Relaxed structures from a DFT study of these cases:
- the reaction Ga(Me2amd)2* + H(Me2amd)(g) → Ga(Me2amd)3* + H* (on O) (Me2amd = N,N'-dimethylacetamidinate) at a top Ga atom (originally bonded to 3 O) on bare β-Ga2O3(010)
- the reaction Ga(Me2amd)3* + 3 H* (on O) → Ga vacancy holding 3 H + Ga(Me2amd)3(g) (Me2amd = N,N'-dimethylacetamidinate) at a top Ga atom (originally bonded to 3 O) on bare β-Ga2O3(010)
- the reaction Ga* + 3 H(Me2amd)(g) → Ga vacancy holding 3 H + Ga(Me2amd)3(g) (Me2amd = N,N'-dimethylacetamidinate) at a top Ga atom (originally bonded to 3 O) on bare β-Ga2O3(010)
- the etch reaction 1/2 Ga2O3(s) + 3 H(Me2amd)(g) → Ga(Me2amd)3(g) + 1.5 H2O(g) (Me2amd = N,N'-dimethylacetamidinate) of bulk Ga2O3 (C2/m)
- a top Ga atom (originally bonded to 3 O) carrying 2 Me2amd (the surface has 2 H on its O atoms; Me2amd = N,N'-dimethylacetamidinate) on bare β-Ga2O3(010)
- a top Ga atom (originally bonded to 3 O) carrying 3 Me2amd (the surface has 3 H on its O atoms; Me2amd = N,N'-dimethylacetamidinate) on bare β-Ga2O3(010)

They can include metastable forms and reference structures, such as a clean host or a free molecule. Learned potentials proposed many of the starting structures, and made any amorphous part.

A slab (C12Ga48H30N6O72), relaxed in r2SCAN+rVV10 with the first 40 atoms held:
168
Lattice="11.595 0 0 -2.9132 11.8541 0 0 0 27.5" pbc="T T F"
O 1.456 0.069 6.014
O 7.253 0.069 6.014
O 1.499 3.641 6.036
O 7.296 3.641 6.036
O 4.134 3.983 6
O 9.931 3.983 6
O -1.263 7.878 6
O 4.535 7.878 6
O 1.372 8.219 6.035
O 7.17 8.219 6.035
O 1.416 11.791 6.014
O 7.213 11.791 6.014
Ga 1.415 1.8 6.404
Ga 7.213 1.8 6.404
Ga -0.049 4.481 6.366
Ga 5.748 4.481 6.366
Ga 2.92 7.38 6.366
Ga 8.718 7.38 6.366
Ga 1.456 10.06 6.404
Ga 7.253 10.06 6.404
Ga 4.34 0.983 7.488
Ga 10.137 0.983 7.488
Ga 3.006 4.064 7.471
Ga 8.803 4.064 7.471
Ga -0.135 7.796 7.471
Ga 5.663 7.796 7.471
Ga -1.469 10.877 7.488
Ga 4.329 10.877 7.488
O 0.099 5.854 7.574
O 5.896 5.854 7.574
O 2.772 6.006 7.574
O 8.57 6.006 7.574
O 0.068 2.008 7.723
O 5.866 2.008 7.723
O 2.818 2.07 7.684
O 8.616 2.07 7.684
O 0.053 9.79 7.684
O 5.85 9.79 7.684
O 2.803 9.852 7.722
O 8.6 9.852 7.722
O 4.188 4.05 9.05
O 9.995 4.075 9.029
O -1.312 7.796 9.047
O 4.288 0.009 9.087
O 10.087 0.031 9.13
O 1.566 3.869 9.102
O 7.358 3.867 9.099
O 4.51 7.801 9.088
O 1.314 7.989 9.119
O 7.114 8.005 9.141
O -1.419 11.816 9.138
O 4.365 11.821 9.12
Ga 1.33 1.873 9.222
Ga 7.141 1.875 9.247
Ga 0.019 4.916 9.185
Ga 5.806 4.9 9.166
Ga 2.884 6.967 9.182
Ga 8.658 6.966 9.173
Ga 1.529 9.96 9.24
Ga 7.338 9.979 9.244
Ga 2.98 4.031 10.517
Ga 8.798 4.035 10.49
Ga -0.131 7.831 10.53
Ga 4.325 1.023 10.591
Ga 5.699 7.824 10.614
Ga 10.12 1.032 10.681
O 0.144 1.874 10.697
O 5.943 1.872 10.739
O 2.76 2.049 10.67
O 8.576 2.077 10.651
O 0.07 5.933 10.686
O 2.863 5.937 10.679
O 5.822 5.91 10.672
O 8.584 5.932 10.66
O 0.099 9.802 10.689
O 5.904 9.809 10.686
O 2.707 9.988 10.736
Ga 4.328 10.799 10.653
Ga -1.445 10.857 10.719
O 8.517 10.017 10.765
O 1.565 3.925 12.035
O 10.042 4.054 11.983
O -1.422 7.859 12.028
O 4.264 3.896 12.051
O 7.311 3.88 12.069
O 4.433 7.843 12.123
O 1.358 7.962 12.1
O 7.111 7.954 12.149
O 4.226 0.099 12.215
Ga 5.774 4.906 12.207
Ga 8.63 6.897 12.249
O 4.471 11.848 12.217
O 10.014 0.11 12.333
Ga 1.29 1.909 12.257
Ga 7.125 1.924 12.333
Ga 0.015 4.951 12.292
Ga 2.869 6.895 12.278
Ga 7.33 9.95 12.272
Ga 1.559 9.975 12.324
O -1.405 11.823 12.341
H 5.382 11.683 12.547
Ga 8.767 4.089 13.31
Ga -0.088 7.737 13.332
Ga 4.373 1.486 13.393
Ga 2.914 4.114 13.356
H 3.535 10.441 13.482
O 0.104 2.32 13.567
Ga 5.547 7.929 13.597
Ga 10.237 1.345 13.746
O 8.635 2.301 13.688
O 5.966 5.979 13.714
O 0.039 9.548 13.671
O 6.025 9.735 13.676
O 2.742 9.948 13.731
O 5.967 2.038 13.798
O 2.824 2.315 13.799
O 2.973 5.839 13.763
O 8.512 5.822 13.766
O -0.027 6.004 13.781
O 8.544 9.953 13.811
Ga -1.4 10.694 13.829
H 6.959 5.922 13.913
H 0.904 11.396 14.951
Ga 7.239 9.98 15.176
H 2.874 8.229 15.297
N 4.889 7.8 15.485
H 4.239 10.095 15.523
N -1.075 11.312 15.623
N 10.328 1.069 15.679
C 0.315 11.738 15.811
H 3.315 0.969 15.928
H 0.511 2.107 15.914
H 3.193 6.611 15.924
H 9.185 7.961 15.895
N 7.113 8.111 15.854
C 3.519 7.649 15.959
N 5.903 11.266 15.95
H 10.705 3.137 16.131
H 3.838 11.693 16.104
H 8.361 6.453 16.23
C 4.534 10.862 16.23
C 9.202 0.631 16.25
C -0.496 2.131 16.325
C 5.919 7.637 16.276
C 8.328 7.529 16.411
H 7.558 1.911 16.499
N 8.593 10.501 16.698
C -1.834 11.126 16.71
H 0.788 11.247 16.665
H 3.412 8.053 16.97
C 8.365 1.514 17.127
H 4.433 10.461 17.248
H -0.455 1.973 17.407
H 8.934 2.356 17.508
H 6.399 5.968 17.481
H 8.45 7.721 17.484
C 5.826 6.894 17.576
H 4.802 6.634 17.823
H 7.058 9.695 17.847
H 2.277 0.653 17.854
H 7.914 0.968 17.955
C 7.914 10.357 17.978
C -1.299 11.664 18.019
H 6.273 7.461 18.396
H 7.522 11.308 18.364
H -0.738 10.893 18.555
H 0.805 0.136 18.666
H 8.558 9.919 18.747

A slab (C12Ga48H30N6O72), relaxed in r2SCAN+rVV10 with the first 40 atoms held:
168
Lattice="11.595 0 0 -2.9132 11.8541 0 0 0 27.5" pbc="T T F"
O 1.456 0.069 6.014
O 7.253 0.069 6.014
O 1.499 3.641 6.036
O 7.296 3.641 6.036
O 4.134 3.983 6
O 9.931 3.983 6
O -1.263 7.878 6
O 4.535 7.878 6
O 1.372 8.219 6.035
O 7.17 8.219 6.035
O 1.416 11.791 6.014
O 7.213 11.791 6.014
Ga 1.415 1.8 6.404
Ga 7.213 1.8 6.404
Ga -0.049 4.481 6.366
Ga 5.748 4.481 6.366
Ga 2.92 7.38 6.366
Ga 8.718 7.38 6.366
Ga 1.456 10.06 6.404
Ga 7.253 10.06 6.404
Ga 4.34 0.983 7.488
Ga 10.137 0.983 7.488
Ga 3.006 4.064 7.471
Ga 8.803 4.064 7.471
Ga -0.135 7.796 7.471
Ga 5.663 7.796 7.471
Ga -1.469 10.877 7.488
Ga 4.329 10.877 7.488
O 0.099 5.854 7.574
O 5.896 5.854 7.574
O 2.772 6.006 7.574
O 8.57 6.006 7.574
O 0.068 2.008 7.723
O 5.866 2.008 7.723
O 2.818 2.07 7.684
O 8.616 2.07 7.684
O 0.053 9.79 7.684
O 5.85 9.79 7.684
O 2.803 9.852 7.722
O 8.6 9.852 7.722
O 4.201 4.06 9.042
O 9.986 4.078 9.034
O 10.091 0.033 9.126
O 1.582 3.884 9.088
O 7.361 3.871 9.1
O -1.311 7.781 9.071
O 4.501 7.809 9.085
O 7.103 8.001 9.119
O -1.414 11.833 9.117
O 1.376 11.848 9.081
O 4.346 11.8 9.136
Ga 1.35 1.894 9.206
Ga 7.156 1.867 9.249
Ga 0.014 4.908 9.17
Ga 5.816 4.915 9.181
Ga 2.884 6.964 9.19
Ga 8.643 6.962 9.187
O 1.306 7.984 9.167
Ga 1.525 9.939 9.198
Ga 7.316 9.976 9.235
Ga 3.022 4.039 10.515
Ga 8.772 4.05 10.505
Ga 4.364 1.038 10.566
O 2.799 2.046 10.636
Ga -0.19 7.785 10.598
Ga 5.698 7.827 10.624
O 0.032 9.793 10.634
Ga 10.128 1.043 10.676
O 0.154 1.904 10.662
O 8.566 2.057 10.652
O 0.096 5.91 10.686
O 5.835 5.927 10.676
O 2.867 5.954 10.703
O 8.636 5.961 10.695
O 5.898 9.81 10.664
O 8.516 9.99 10.742
Ga 4.317 10.784 10.684
Ga -1.503 10.897 10.69
O 5.98 1.856 10.751
O 2.659 9.989 10.759
O 1.628 3.888 11.986
O 4.322 3.913 12.044
O 10.037 3.974 11.951
O 7.337 3.894 12.066
O 4.406 7.942 12.123
O 7.155 7.968 12.122
Ga 1.287 10.03 12.094
O 4.29 0.111 12.203
Ga 1.306 1.923 12.217
Ga 0.019 4.806 12.193
O -1.321 7.819 12.182
O 1.52 0.016 12.29
O 10.097 0.129 12.306
Ga 7.202 1.904 12.342
Ga 5.836 4.99 12.285
Ga 2.894 6.934 12.286
Ga 8.653 6.897 12.332
O 1.389 8.041 12.302
Ga 7.33 9.974 12.257
O 4.405 11.787 12.261
H 5 11.325 12.885
Ga 2.988 4.101 13.326
Ga 8.766 4.114 13.329
Ga 4.427 1.536 13.358
O 0.136 2.366 13.533
Ga -0.089 7.833 13.61
Ga 5.621 7.846 13.588
O 6.016 9.728 13.616
O 0.147 9.84 13.56
Ga 10.271 1.364 13.713
O 8.663 2.306 13.668
O 0.177 5.867 13.688
O 5.814 6.016 13.73
O 6.031 1.994 13.811
O 2.87 2.318 13.794
O 2.747 5.817 13.764
O 8.802 5.825 13.798
O 8.559 9.994 13.794
Ga -1.41 10.796 13.826
H 1.139 5.813 13.959
H 0.83 11.59 15.006
H 2.744 8.252 15.131
Ga 7.205 10.004 15.136
H 4.23 10.247 15.184
O -0.204 7.887 15.422
N 4.78 7.948 15.445
N -1.131 11.361 15.647
H 6.732 0.042 15.67
N 10.332 1.144 15.66
H -0.086 8.808 15.675
N 5.861 11.37 15.778
C 3.139 0.004 15.878
H 0.479 2.234 15.922
H 3.103 6.74 15.932
C 3.402 7.787 15.868
H 9.077 7.888 15.915
N 7.002 8.175 15.854
C 4.449 11.032 15.901
H 3.171 1.088 16.019
H 10.636 3.221 16.113
C 9.174 0.714 16.159
H 8.14 6.449 16.226
C -0.536 2.228 16.315
C 5.783 7.747 16.259
H 7.556 2.028 16.361
C 8.182 7.523 16.414
N 8.511 10.545 16.677
C -1.924 11.171 16.718
H 0.712 11.368 16.726
H 3.212 8.284 16.825
H 4.199 10.659 16.904
C 8.306 1.578 17.022
H -0.507 2.077 17.398
H 6.028 5.992 17.398
H 8.868 2.384 17.485
H 8.299 7.703 17.491
C 5.642 7.004 17.552
H 7.783 1.003 17.786
H 6.942 9.744 17.781
H 2.132 0.72 17.895
H 4.603 6.924 17.861
C 7.797 10.399 17.94
C -1.42 11.708 18.039
H 6.232 7.456 18.35
H 7.406 11.353 18.316
H -0.84 10.946 18.567
H 0.671 0.145 18.684
H 8.418 9.951 18.721

A slab (C12Ga48H30N6O72), relaxed in r2SCAN+rVV10 with the first 40 atoms held:
168
Lattice="11.595 0 0 -2.9132 11.8541 0 0 0 27.5" pbc="T T F"
O 1.456 0.069 6.014
O 7.253 0.069 6.014
O 1.499 3.641 6.036
O 7.296 3.641 6.036
O 4.134 3.983 6
O 9.931 3.983 6
O -1.263 7.878 6
O 4.535 7.878 6
O 1.372 8.219 6.035
O 7.17 8.219 6.035
O 1.416 11.791 6.014
O 7.213 11.791 6.014
Ga 1.415 1.8 6.404
Ga 7.213 1.8 6.404
Ga -0.049 4.481 6.366
Ga 5.748 4.481 6.366
Ga 2.92 7.38 6.366
Ga 8.718 7.38 6.366
Ga 1.456 10.06 6.404
Ga 7.253 10.06 6.404
Ga 4.34 0.983 7.488
Ga 10.137 0.983 7.488
Ga 3.006 4.064 7.471
Ga 8.803 4.064 7.471
Ga -0.135 7.796 7.471
Ga 5.663 7.796 7.471
Ga -1.469 10.877 7.488
Ga 4.329 10.877 7.488
O 0.099 5.854 7.574
O 5.896 5.854 7.574
O 2.772 6.006 7.574
O 8.57 6.006 7.574
O 0.068 2.008 7.723
O 5.866 2.008 7.723
O 2.818 2.07 7.684
O 8.616 2.07 7.684
O 0.053 9.79 7.684
O 5.85 9.79 7.684
O 2.803 9.852 7.722
O 8.6 9.852 7.722
O 10.008 4.119 9.012
O 10.103 0.021 9.125
O 1.594 3.916 9.059
O 7.362 3.898 9.095
O 4.199 4.113 9.052
O -1.34 7.745 9.068
O 4.496 7.792 9.083
O 7.099 8.008 9.145
O -1.41 11.816 9.126
O 1.391 11.823 9.053
O 4.337 11.796 9.143
Ga 1.363 1.889 9.205
Ga 0.04 4.935 9.198
Ga 5.819 4.935 9.184
Ga 8.611 6.943 9.18
Ga 2.873 6.965 9.195
O 1.27 7.952 9.17
Ga 1.544 9.924 9.227
Ga 7.192 1.865 9.265
Ga 7.333 9.978 9.269
Ga 8.799 4.023 10.443
Ga 4.374 1.132 10.464
O 2.82 2.094 10.542
Ga 2.988 4.072 10.502
Ga 10.15 1.08 10.637
O 0.145 2.001 10.641
O 8.629 2.111 10.561
Ga -0.231 7.707 10.56
Ga 5.671 7.873 10.611
O 5.99 1.924 10.726
O 8.549 5.933 10.688
O 2.837 6.01 10.745
O 5.847 5.97 10.689
O 0.049 9.686 10.742
O 5.886 9.792 10.671
Ga 4.302 10.764 10.674
Ga -1.434 10.913 10.741
O 0.077 5.823 10.798
O 2.721 9.804 10.754
O 8.56 9.981 10.774
O 4.427 0.022 11.88
O 1.687 3.839 11.97
O 4.294 3.979 12.015
O 9.855 4.094 11.999
Ga 1.351 10.028 12.145
Ga 1.321 1.841 12.221
O 7.136 3.776 12.227
Ga 5.769 4.994 12.236
O -1.307 7.714 12.172
O 4.452 7.843 12.211
O 7.212 8.012 12.244
O 4.412 11.802 12.235
O 1.576 0.032 12.255
O 10.155 0.189 12.289
Ga -0.009 4.479 12.303
Ga 8.652 6.849 12.307
Ga 2.886 6.883 12.383
Ga 7.569 10.081 12.372
Ga 6.806 1.824 12.513
O 1.441 8.103 12.63
H 5.095 11.42 12.819
O -0.021 2.62 13.327
Ga 3.029 3.884 13.333
Ga 8.608 4.015 13.347
Ga 4.047 0.757 13.523
Ga -0.117 7.51 13.593
Ga 5.712 8.049 13.573
O 6.168 9.885 13.646
Ga 10.225 1.444 13.66
O 2.747 2.102 13.711
O 8.518 2.227 13.749
O 2.78 5.645 13.801
O 0.227 5.675 13.781
O 8.53 5.769 13.822
O 5.96 6.048 13.765
O 5.594 1.641 13.882
O 0.647 10.739 13.868
H 1.233 5.63 13.962
H 6.933 5.941 14.001
O 8.737 10.154 13.967
Ga -1.064 10.205 14.529
H 2.786 8.417 14.886
O -0.64 8.476 14.967
Ga 7.327 10.099 15.224
N 4.78 8.039 15.344
H 4.3 10.418 15.291
N 10.51 1.186 15.579
C 3.373 7.97 15.69
H 6.862 0.21 15.799
H 0.733 2.17 15.758
H 3.034 6.939 15.81
N 6.985 8.186 15.824
N 5.984 11.485 15.835
H 9.031 7.767 15.942
H 0.942 11.467 15.905
H -0.635 3.25 15.98
C 4.57 11.189 16.008
C 9.356 0.819 16.156
C -0.268 2.236 16.184
C 5.735 7.847 16.219
N -1.095 11.195 16.218
H 7.77 2.164 16.422
H 7.989 6.434 16.432
H 3.036 1.071 16.495
C 8.113 7.519 16.476
H 3.151 8.54 16.598
C 0.17 11.832 16.58
N 8.399 10.478 16.947
C 8.569 1.739 17.039
H 4.348 10.813 17.017
C -2.047 11.113 17.143
H -0.205 2.098 17.266
H 9.176 2.558 17.417
H 5.438 6.12 17.405
C 5.467 7.204 17.547
H 8.24 7.819 17.523
H 0.493 11.573 17.59
H 6.702 9.664 17.828
H 8.102 1.209 17.87
H 4.495 7.503 17.934
C 7.524 10.324 18.1
H 6.24 7.428 18.278
H 1.717 0.814 18.367
H 7.071 11.266 18.432
C -1.787 11.763 18.484
H 0.202 0.17 18.99
H 8.039 9.875 18.955
H -1.229 11.086 19.137

A slab (C12Ga48H30N6O72), relaxed in r2SCAN+rVV10 with the first 40 atoms held:
168
Lattice="11.595 0 0 -2.9132 11.8541 0 0 0 27.5" pbc="T T F"
O 1.456 0.069 6.014
O 7.253 0.069 6.014
O 1.499 3.641 6.036
O 7.296 3.641 6.036
O 4.134 3.983 6
O 9.931 3.983 6
O -1.263 7.878 6
O 4.535 7.878 6
O 1.372 8.219 6.035
O 7.17 8.219 6.035
O 1.416 11.791 6.014
O 7.213 11.791 6.014
Ga 1.415 1.8 6.404
Ga 7.213 1.8 6.404
Ga -0.049 4.481 6.366
Ga 5.748 4.481 6.366
Ga 2.92 7.38 6.366
Ga 8.718 7.38 6.366
Ga 1.456 10.06 6.404
Ga 7.253 10.06 6.404
Ga 4.34 0.983 7.488
Ga 10.137 0.983 7.488
Ga 3.006 4.064 7.471
Ga 8.803 4.064 7.471
Ga -0.135 7.796 7.471
Ga 5.663 7.796 7.471
Ga -1.469 10.877 7.488
Ga 4.329 10.877 7.488
O 0.099 5.854 7.574
O 5.896 5.854 7.574
O 2.772 6.006 7.574
O 8.57 6.006 7.574
O 0.068 2.008 7.723
O 5.866 2.008 7.723
O 2.818 2.07 7.684
O 8.616 2.07 7.684
O 0.053 9.79 7.684
O 5.85 9.79 7.684
O 2.803 9.852 7.722
O 8.6 9.852 7.722
O 4.192 4.092 9.037
O -1.333 7.781 9.033
O 4.463 7.787 9.043
O 1.512 0.006 9.077
O 10.099 0.025 9.134
O 1.559 3.881 9.106
O 9.949 4.088 9.092
O 1.295 7.986 9.092
O 7.111 7.984 9.129
O 4.355 11.832 9.107
O 4.301 0.044 9.156
Ga 1.33 1.901 9.246
O 7.343 3.866 9.185
Ga -0.007 4.895 9.181
Ga 5.807 4.933 9.193
Ga 2.843 6.947 9.177
Ga 8.646 6.931 9.186
Ga 1.55 9.994 9.197
Ga 7.32 9.974 9.246
Ga 7.121 1.883 9.255
Ga 3.003 4.024 10.514
Ga -0.129 7.805 10.477
Ga 5.634 7.882 10.523
O 2.768 2.071 10.646
Ga 8.789 4.002 10.628
O 0.116 9.787 10.618
O 5.876 9.77 10.575
Ga 4.337 10.776 10.616
Ga -1.382 10.908 10.619
Ga 10.126 0.991 10.706
O 0.134 1.862 10.734
O 8.577 2.033 10.69
O 0.047 5.924 10.68
O 2.878 5.95 10.685
O 8.604 5.945 10.719
O 5.895 5.988 10.691
O 2.726 9.933 10.715
O 8.635 9.973 10.663
Ga 4.298 1.004 10.775
O 5.921 1.874 10.751
O 4.303 4.012 11.978
O -1.318 7.916 12.017
O 1.512 3.934 12.059
O 9.998 4.035 12.15
O 1.491 7.985 12.074
Ga 1.397 10.016 12.105
O 7.348 3.805 12.238
Ga 5.857 4.918 12.223
Ga 8.746 6.961 12.247
O 4.523 7.937 12.164
O -1.335 11.815 12.206
O 4.453 11.76 12.197
Ga 7.019 1.837 12.286
Ga 1.312 1.897 12.324
Ga -0.012 4.962 12.291
Ga 2.982 6.893 12.283
O 7.311 8.189 12.296
O 7.08 11.746 12.314
O 4.339 0.014 12.354
Ga 7.945 10.021 12.381
H 5.396 11.637 12.456
Ga 2.977 4.144 13.298
Ga 0.047 7.759 13.313
Ga 5.838 7.739 13.455
O 2.818 2.361 13.556
Ga 8.844 3.961 13.63
O 0.306 9.539 13.636
O 0.048 1.976 13.657
O 8.516 2.001 13.68
O 6.041 5.959 13.703
Ga 10.155 1.048 13.836
O 2.987 5.865 13.78
O 8.536 5.9 13.754
O -0.047 6.043 13.758
Ga -1.048 10.872 13.848
O 5.845 1.767 13.859
H 7.517 5.926 13.901
O 8.905 10.049 13.922
Ga 4.052 1.156 14.235
O 6.093 8.928 14.775
H 7.04 9.138 14.803
H 3.004 11.052 14.914
H 0.311 3.662 15.034
O -0.049 11.831 14.971
Ga 7.141 1.765 15.179
N 9.885 3.91 15.367
H 4.106 9.804 15.489
N 4.874 11.758 15.491
N 10.044 0.3 15.603
H 2.103 2.46 15.619
N 7.659 3.744 15.603
H 5.638 4.28 15.608
C 3.765 10.824 15.664
H 0.453 0.801 15.819
C -0.339 4 15.834
C 6.055 11.487 16.028
H -0.086 5.029 16.095
N 4.06 2.046 16.174
C 8.884 3.965 16.189
C 6.532 4.475 16.195
H 6.715 5.551 16.165
C 11.301 0.2 16.335
H 8.762 11.028 16.375
C 2.687 2.397 16.531
H 3.286 10.895 16.645
H -0.174 3.344 16.696
N 6.209 1.65 16.921
H 2.642 3.363 17.05
H 7.044 9.841 17.003
H 2.211 1.632 17.151
C 4.915 1.886 17.159
H 6.33 4.172 17.226
C 6.21 10.521 17.166
H 5.309 9.939 17.324
H 11.198 0.577 17.359
C 9.069 4.297 17.636
H 8.144 1.502 17.677
H 9.538 5.279 17.724
C 7.113 1.462 18.037
H 9.753 3.58 18.096
H 6.429 11.092 18.073
H 8.134 4.298 18.186
H 6.988 0.488 18.528
C 4.488 1.986 18.604
H 3.412 1.951 18.719
H 7.015 2.235 18.806
H 4.844 2.925 19.04
H 4.925 1.176 19.187

A slab (C12Ga48H30N6O72), relaxed in r2SCAN+rVV10 with the first 40 atoms held:
168
Lattice="11.595 0 0 -2.9132 11.8541 0 0 0 27.5" pbc="T T F"
O 1.456 0.069 6.014
O 7.253 0.069 6.014
O 1.499 3.641 6.036
O 7.296 3.641 6.036
O 4.134 3.983 6
O 9.931 3.983 6
O -1.263 7.878 6
O 4.535 7.878 6
O 1.372 8.219 6.035
O 7.17 8.219 6.035
O 1.416 11.791 6.014
O 7.213 11.791 6.014
Ga 1.415 1.8 6.404
Ga 7.213 1.8 6.404
Ga -0.049 4.481 6.366
Ga 5.748 4.481 6.366
Ga 2.92 7.38 6.366
Ga 8.718 7.38 6.366
Ga 1.456 10.06 6.404
Ga 7.253 10.06 6.404
Ga 4.34 0.983 7.488
Ga 10.137 0.983 7.488
Ga 3.006 4.064 7.471
Ga 8.803 4.064 7.471
Ga -0.135 7.796 7.471
Ga 5.663 7.796 7.471
Ga -1.469 10.877 7.488
Ga 4.329 10.877 7.488
O 0.099 5.854 7.574
O 5.896 5.854 7.574
O 2.772 6.006 7.574
O 8.57 6.006 7.574
O 0.068 2.008 7.723
O 5.866 2.008 7.723
O 2.818 2.07 7.684
O 8.616 2.07 7.684
O 0.053 9.79 7.684
O 5.85 9.79 7.684
O 2.803 9.852 7.722
O 8.6 9.852 7.722
O 4.19 4.09 9.038
O -1.338 7.777 9.031
O 4.454 7.787 9.035
O 1.52 0.008 9.083
O 4.304 0.029 9.127
O 10.1 0.029 9.138
O 1.551 3.88 9.112
O 9.942 4.093 9.1
O 1.288 7.978 9.094
O 7.112 7.99 9.135
O 4.35 11.837 9.107
O 7.345 3.871 9.182
Ga -0.014 4.896 9.186
Ga 5.807 4.93 9.191
Ga 2.839 6.94 9.177
Ga 8.639 6.926 9.187
Ga 1.545 9.977 9.186
Ga 1.32 1.902 9.253
Ga 7.144 1.89 9.261
Ga 7.328 9.979 9.258
Ga 2.998 4.023 10.515
Ga -0.144 7.794 10.479
Ga 5.62 7.887 10.512
O 2.778 2.08 10.632
Ga 8.783 4.006 10.647
O 0.109 9.788 10.612
O 5.869 9.772 10.566
Ga 4.336 10.783 10.616
Ga -1.378 10.934 10.645
Ga 4.314 1.044 10.675
Ga 10.117 0.98 10.726
O 0.135 1.843 10.75
O 8.583 2.036 10.691
O 0.039 5.915 10.693
O 2.869 5.941 10.685
O 5.879 5.992 10.684
O 8.595 5.953 10.726
O 2.729 9.923 10.699
O 8.636 10.008 10.691
O 5.937 1.885 10.756
O 4.29 4 11.987
O -1.318 7.92 12.021
O 1.491 3.916 12.081
O 4.507 7.946 12.145
O 1.486 7.97 12.067
Ga 1.403 9.969 12.071
O 4.357 0.005 12.238
O 7.331 3.814 12.228
O 9.975 4.041 12.176
Ga 5.843 4.926 12.219
O -1.296 11.845 12.239
O 4.416 11.762 12.202
Ga 7.008 1.848 12.335
Ga -0.032 4.958 12.314
Ga 2.983 6.883 12.284
Ga 8.735 6.974 12.253
O 7.32 8.22 12.317
O 7.065 11.745 12.336
Ga 1.253 1.912 12.371
Ga 7.958 10.043 12.421
H 5.338 11.615 12.508
Ga 2.964 4.133 13.311
Ga 0.043 7.762 13.318
Ga 5.822 7.768 13.442
O 2.801 2.359 13.629
O 0.327 9.551 13.618
O -0.018 1.978 13.678
O 8.456 2.013 13.703
Ga 8.805 3.96 13.662
O 6.027 5.991 13.676
Ga 4.073 1.02 13.841
O 2.983 5.858 13.778
O 8.526 5.918 13.754
O -0.045 6.051 13.772
Ga 10.082 1.056 13.874
O 5.795 1.779 13.889
H 7.512 5.948 13.901
O 8.953 10.062 13.944
Ga -1.015 10.891 13.89
O 6.007 8.985 14.743
O 3.02 0.008 14.92
H 6.952 9.153 14.872
H 2.833 11.133 15.059
H 0.198 3.552 15.187
Ga 7.074 1.805 15.329
N 9.772 3.916 15.419
H 5.51 4.358 15.503
H 3.952 9.837 15.481
N 4.772 11.773 15.49
N 9.959 0.26 15.601
N 7.534 3.835 15.564
C 3.657 10.86 15.72
H 0.34 0.841 15.902
C -0.462 4.014 15.918
H 4.089 2.388 15.98
C 5.95 11.489 16.035
C 6.38 4.546 16.127
H -0.17 5.056 16.058
H 6.546 5.625 16.125
C 8.734 4.088 16.186
C 11.209 0.161 16.35
H 8.715 11.006 16.313
H 3.267 10.901 16.743
N 5.868 1.756 16.867
C 4.433 1.932 16.912
H -0.355 3.465 16.858
H 3.882 0.992 17.017
H 6.153 4.217 17.144
H 6.97 9.905 17.08
C 6.085 10.53 17.179
H 5.215 9.893 17.277
H 11.067 0.444 17.396
H 9.019 5.735 17.462
C 8.845 4.658 17.559
H 4.128 2.619 17.709
N 7.891 1.762 17.856
C 6.595 1.711 17.998
H 9.703 4.24 18.08
H 6.195 11.118 18.093
H 7.952 4.491 18.15
H 9.78 1.799 18.709
C 8.737 1.724 19.024
H 4.978 1.035 19.257
C 5.891 1.624 19.328
H 8.647 0.795 19.607
H 5.608 2.623 19.675
H 8.555 2.553 19.724
H 6.537 1.185 20.085
